Relaxed structures: Fm-3m Al(100) on P4/nmm AgLaOS(001)

2 cells of Al(100) on 1 of AgLaOS(001), with [010] along [100]; the film is strained by +1.9% and +1.9% in the plane and −1.8% along its normal. The learned potential PET-MAD placed the film on the substrate, for up to three pairs of terminations. DFT then relaxed up to 6 Å on each side of the interface, with the rest of the substrate held and the rest of the film rigid, and the same atoms of each slab alone.

The interface (4 Ag, 12 Al, 4 La, 4 O and 4 S atoms), relaxed in r2SCAN+rVV10:
28
Lattice="4.0521 0 0 0 4.0521 0 0 0 43.2" pbc="T T F"
Ag 0.002 4.048 7.094
S 4.042 2.021 8.297
La 2.024 4.052 9.946
O 4.051 4.051 11.136
O 2.026 2.026 11.162
La 0 2.026 12.392
S 2.026 0 13.927
Ag 0 0 15.665
Ag 2.026 2.026 15.665
S 0 2.026 17.403
La 2.026 0 18.939
O 0 0 20.157
O 2.026 2.026 20.187
La 0.001 2.026 21.399
S 2.027 4.051 22.961
Ag 2.028 2.025 24.48
Al 2.028 4.051 26.147
Al 0.002 2.025 26.245
Al 0.003 4.05 28.148
Al 2.029 2.024 28.262
Al 0.002 2.024 30.227
Al 2.029 4.05 30.195
Al 2.029 2.024 32.311
Al 0.003 4.05 32.311
Al 0.004 2.023 34.294
Al 2.03 4.049 34.294
Al 2.03 2.022 36.294
Al 0.004 4.048 36.294

The slab of P4/nmm AgLaOS(001) alone (4 Ag, 4 La, 4 O and 4 S atoms), relaxed in r2SCAN+rVV10:
16
Lattice="4.0521 0 0 0 4.0521 0 0 0 30.24" pbc="T T F"
Ag 0.002 4.048 6.548
S 4.042 2.021 7.751
La 2.024 4.052 9.4
O 2.026 2.026 10.617
O 4.051 4.051 10.591
La 0 2.026 11.846
S 2.026 0 13.382
Ag 0 0 15.12
Ag 2.026 2.026 15.12
S 0 2.026 16.858
La 2.026 0 18.393
O 0.001 0 19.617
O 2.027 2.026 19.641
La 0.001 2.026 20.856
S 2.026 0.001 22.493
Ag 2.03 2.027 23.688

The strained slab of Fm-3m Al(100) alone (12 Al atoms), relaxed in r2SCAN+rVV10:
12
Lattice="4.0521 0 0 0 4.0521 0 0 0 23.04" pbc="T T F"
Al 0.005 2.022 6.428
Al 2.031 4.048 6.428
Al 2.031 2.022 8.428
Al 0.004 4.048 8.428
Al 0.004 2.022 10.414
Al 2.03 4.048 10.414
Al 2.03 2.022 12.514
Al 0.004 4.048 12.514
Al 0.005 2.022 14.496
Al 2.031 4.048 14.496
Al 2.032 2.021 16.497
Al 0.006 4.047 16.497
